Relaxed point defects in Cu2ZnSiS4 (Pc)

Each is one defect in a periodic cell, named by the atoms that it adds and removes. Nearby atoms may have rearranged, and its site needn't be the most stable one. Unless it was free, the lattice is the bulk crystal's, which may come from another functional.

One interstitial H atom (Cu16HS32Si8Zn8, charge +1), loosely relaxed in r2SCAN:
65
Lattice="-6.109 6.3682 7.3727 6.109 6.3682 -7.3727 -6.1147 6.3682 -7.3745" pbc="T T T"
S 0.737 11.833 -11.094
S -2.153 13.805 -11.047
Cu -3.277 15.237 -9.769
S 0.73 8.429 -9.296
Cu -3.109 8.446 -9.213
Cu 3 8.445 -9.206
S -2.349 10.617 -9.15
Zn 0.002 10.646 -9.237
H -2.803 14.031 -8.374
S -2.308 7.28 -7.398
Cu -0.027 7.34 -7.372
S 3.814 7.256 -7.412
Si -3.083 11.479 -7.356
S -5.202 11.602 -7.351
Cu -6.117 13.709 -7.366
S 0.917 11.603 -7.341
S -5.199 17.976 -7.341
S -2.24 13.53 -7.246
Zn 3.027 8.424 -5.579
S -2.319 10.618 -5.575
Zn -3.085 8.396 -5.528
S -5.415 8.456 -5.455
S 0.693 8.45 -5.465
Cu -6.167 10.625 -5.519
Cu -0.039 10.626 -5.512
S -5.421 14.833 -5.463
Cu -6.166 17.006 -5.518
Zn -3.118 14.899 -5.43
Cu -3.092 5.384 -3.662
Cu 3.015 5.35 -3.684
S 0.746 5.458 -3.715
Si -6.104 7.469 -3.689
Si -0.013 7.452 -3.708
S -5.353 11.835 -3.743
Cu -3.08 11.753 -3.664
S 0.752 11.83 -3.722
S -8.258 13.844 -3.668
Si -6.117 13.831 -3.691
S -2.133 13.832 -3.654
S -2.149 7.466 -3.64
S 0.735 2.065 -1.918
Zn -0.032 4.271 -1.875
S -5.385 8.44 -1.915
S 0.709 8.454 -1.935
Zn -6.059 10.676 -1.868
Zn -0.044 10.691 -1.861
S -2.36 4.249 -1.773
Cu -3.104 8.453 -1.818
S -2.367 10.625 -1.764
S -8.396 10.723 -1.76
Cu -0.018 0.964 0.008
Si -3.046 5.246 -0.007
S -2.285 7.246 -0.04
Cu -6.078 7.348 -0.017
S -5.193 11.62 0.041
Si -3.052 11.627 0.004
Si -9.174 11.657 0.012
S -2.32 4.271 1.764
Zn -3.058 8.43 1.806
S -2.32 10.648 1.768
S -8.421 10.684 1.774
S -5.399 8.463 1.912
Cu -6.149 10.63 1.857
Cu -3.071 5.371 3.677
Si -6.093 7.469 3.679

One interstitial H atom (Cu16HS32Si8Zn8, charge -1), loosely relaxed in r2SCAN:
65
Lattice="-6.109 6.3682 7.3727 6.109 6.3682 -7.3727 -6.1147 6.3682 -7.3745" pbc="T T T"
S 0.719 11.802 -11.142
S -2.14 13.843 -11.075
S 0.743 8.426 -9.328
Zn -0.026 10.641 -9.274
Cu 3.019 8.425 -9.237
Cu -3.1 8.453 -9.235
S -2.362 10.635 -9.2
Cu -3.045 14.814 -9.222
S 3.838 7.226 -7.455
S -2.3 7.257 -7.431
Cu -0.014 7.3 -7.427
S -5.182 11.562 -7.379
Si -3.046 11.594 -7.408
S 0.943 11.658 -7.431
S -2.278 13.593 -7.424
S -5.183 18.009 -7.383
Cu -6.114 13.655 -7.349
Zn 3.056 8.412 -5.612
S 0.766 8.47 -5.619
S -2.288 10.63 -5.65
Cu 0.01 10.659 -5.635
Zn -3.055 14.783 -5.594
Cu -6.168 16.99 -5.588
Zn -3.074 8.416 -5.531
S -5.418 8.455 -5.491
Cu -6.154 10.638 -5.539
S -5.394 14.82 -5.485
S 0.673 5.707 -3.763
S 0.767 11.846 -3.767
Cu -3.113 5.24 -3.718
Cu 2.915 5.422 -3.704
S -2.267 7.314 -3.696
Si -6.113 7.451 -3.729
Si -0.181 7.953 -3.697
H -0.711 9.35 -3.679
Cu -3.043 11.733 -3.718
S -5.334 11.83 -3.749
S -8.237 13.845 -3.696
Si -6.094 13.831 -3.724
S -2.119 13.834 -3.697
S 0.737 2.123 -1.967
Zn 0.03 4.404 -2.02
S -5.387 8.431 -1.958
Cu -3.107 8.446 -1.918
Zn 0.029 10.594 -1.898
Zn -6.116 10.651 -1.896
S -2.325 4.22 -1.79
S 0.818 8.42 -1.805
S -8.45 10.637 -1.81
S -2.332 10.605 -1.798
Cu 0.009 0.996 -0.055
Si -3.027 5.251 -0.054
S -2.283 7.257 -0.075
Cu -6.111 7.368 -0.001
Si -9.154 11.622 -0.035
S -5.184 11.58 -0.003
Si -3.044 11.599 -0.041
S -2.308 4.283 1.726
S -8.41 10.618 1.709
Zn -3.058 8.436 1.776
S -2.33 10.661 1.754
S -5.399 8.501 1.894
Cu -6.121 10.72 1.92
Cu -3.064 5.381 3.648
Si -6.079 7.478 3.653

One interstitial H atom (Cu40HS80Si20Zn20, atomic moments summing to 0.8 μB), relaxed in r2SCAN:
161
Lattice="0.0056 0 14.7472 -12.2209 6.3682 7.3718 -6.109 -12.7363 7.3727" pbc="T T T"
Cu -3.063 -0.985 3.674
S -2.134 1.111 3.689
S -5.358 -4.286 5.44
S -5.363 2.074 5.433
Cu -3.085 -4.273 5.526
Zn -6.109 -2.064 5.499
S -2.344 -2.096 5.589
S -8.459 4.272 5.571
Cu -6.13 -11.759 7.35
S -8.39 0.916 7.33
S -2.293 0.911 7.327
S -5.183 -7.485 7.374
Cu -6.109 -5.387 7.363
Si -9.134 -1.09 7.373
S -5.179 -1.103 7.392
Si -3.034 -1.098 7.36
Cu -6.107 0.996 7.376
S -11.297 5.255 7.383
S -8.423 -8.443 9.117
S -8.415 -2.073 9.144
S -2.31 -2.074 9.133
S -8.411 4.287 9.11
Zn -9.172 -10.66 9.168
Cu -6.151 -8.454 9.206
Zn -9.167 -4.291 9.172
Zn -3.051 -4.294 9.181
Cu -6.142 -2.084 9.217
Zn -9.165 2.077 9.184
Cu -12.266 4.272 9.203
S -5.424 -10.638 9.258
S -5.389 -4.261 9.264
S -11.504 2.102 9.29
S -5.405 2.136 9.279
Si -6.099 -11.635 11.036
S -11.453 -7.273 10.992
Cu -9.17 -7.349 11.042
S -5.333 -7.267 11.001
Si -12.2 -5.265 11.016
Si -6.082 -5.26 11.032
Cu -3.066 -0.964 11.048
S -11.46 -0.912 11.048
S -5.347 -0.886 11.013
Si -6.088 1.127 11.045
S -11.474 5.455 11.008
S -8.227 -5.256 11.059
Cu -9.178 -0.976 11.062
S -14.345 1.117 11.071
Si -12.201 1.1 11.056
S -8.236 1.114 11.074
S -5.371 -10.658 12.806
Zn -12.23 -8.451 12.838
S -11.467 -4.289 12.779
S -5.355 -4.279 12.802
S -11.482 2.066 12.835
S -5.382 2.118 12.809
Cu -9.2 -10.652 12.89
S -8.444 -8.483 12.941
Zn -6.11 -8.438 12.852
Cu -15.317 -4.276 12.882
Cu -9.194 -4.276 12.881
Cu -3.081 -4.27 12.892
S -14.564 -2.1 12.949
Zn -12.228 -2.07 12.916
Zn -6.12 -2.063 12.862
Cu -9.206 2.09 12.897
Zn -12.229 4.292 12.876
S -8.466 -2.099 12.978
S -2.341 -2.093 12.951
S -8.45 4.259 12.958
Cu -12.236 -5.47 14.622
S -8.356 -5.489 14.646
Cu -6.12 -11.753 14.733
Si -15.259 -7.475 14.719
S -11.279 -7.536 14.739
Si -9.133 -7.488 14.712
S -14.519 -5.465 14.684
Cu -6.079 -5.398 14.72
Si -15.261 -1.103 14.714
Si -3.037 -1.096 14.717
S -14.509 0.901 14.695
Cu -12.22 0.936 14.748
S -8.422 0.895 14.701
S -2.297 0.914 14.681
Cu -6.132 0.993 14.72
S -5.165 -7.495 14.751
Si -9.159 -1.116 14.758
S -5.182 -1.1 14.751
S -11.291 5.259 14.759
S -11.317 -1.172 14.867
S -11.366 -4.404 16.435
S -8.427 -8.428 16.508
Zn -9.051 -4.324 16.514
Zn -3.045 -4.293 16.549
S -14.549 -2.087 16.485
S -8.394 -2.08 16.517
S -2.311 -2.071 16.492
S -8.422 4.297 16.496
Zn -9.175 -10.65 16.553
S -5.396 -10.63 16.637
Cu -6.154 -8.455 16.578
Zn -15.312 -4.303 16.556
S -5.381 -4.271 16.634
Cu -6.121 -2.092 16.578
S -11.504 2.104 16.641
Zn -9.163 2.08 16.557
S -5.397 2.098 16.635
Cu -12.259 4.28 16.583
Cu -12.234 -8.392 16.651
Cu -12.241 -2.317 16.805
H -12.771 -3.327 18.156
S -8.235 -11.609 18.443
Si -6.09 -11.624 18.408
Cu -15.299 -7.398 18.414
Cu -9.251 -7.308 18.418
S -5.334 -7.272 18.376
S -11.512 -7.091 18.378
S -14.412 -5.311 18.416
Si -6.071 -5.262 18.412
S -8.211 -5.249 18.447
Si -12.276 -4.945 18.352
Cu -15.265 -0.983 18.419
Cu -9.138 -0.979 18.435
S -11.415 -0.876 18.436
S -5.338 -0.907 18.383
S -14.333 1.11 18.443
Si -12.189 1.122 18.419
S -8.223 1.122 18.446
Si -6.079 1.103 18.409
S -11.457 5.471 18.38
S -5.364 -10.652 20.182
Zn -12.205 -8.357 20.156
Zn -6.125 -8.436 20.225
Cu -15.308 -4.266 20.219
S -11.433 -4.27 20.241
S -11.467 2.091 20.193
Zn -12.226 4.307 20.237
Cu -9.217 -10.62 20.26
S -8.461 -8.447 20.308
Cu -9.178 -4.275 20.274
S -14.535 -2.101 20.326
Zn -12.188 -2.073 20.303
Cu -9.192 2.095 20.274
S -8.437 -2.091 20.35
S -14.511 -5.459 22.047
Si -15.254 -7.47 22.089
S -11.287 -7.495 22.123
Si -9.146 -7.47 22.09
S -8.385 -5.463 22.071
Cu -12.224 -5.406 22.104
Si -15.242 -1.11 22.092
S -14.506 0.905 22.064
Cu -12.226 1.005 22.121
S -11.27 -1.074 22.177
Cu -12.258 -8.465 23.946
Zn -15.276 -4.295 23.908
S -14.519 -2.079 23.87
S -11.501 -4.266 23.998
Cu -12.245 -2.088 23.98
Cu -15.284 -7.339 25.788
S -14.339 -5.249 25.802
Cu -15.276 -0.977 25.786
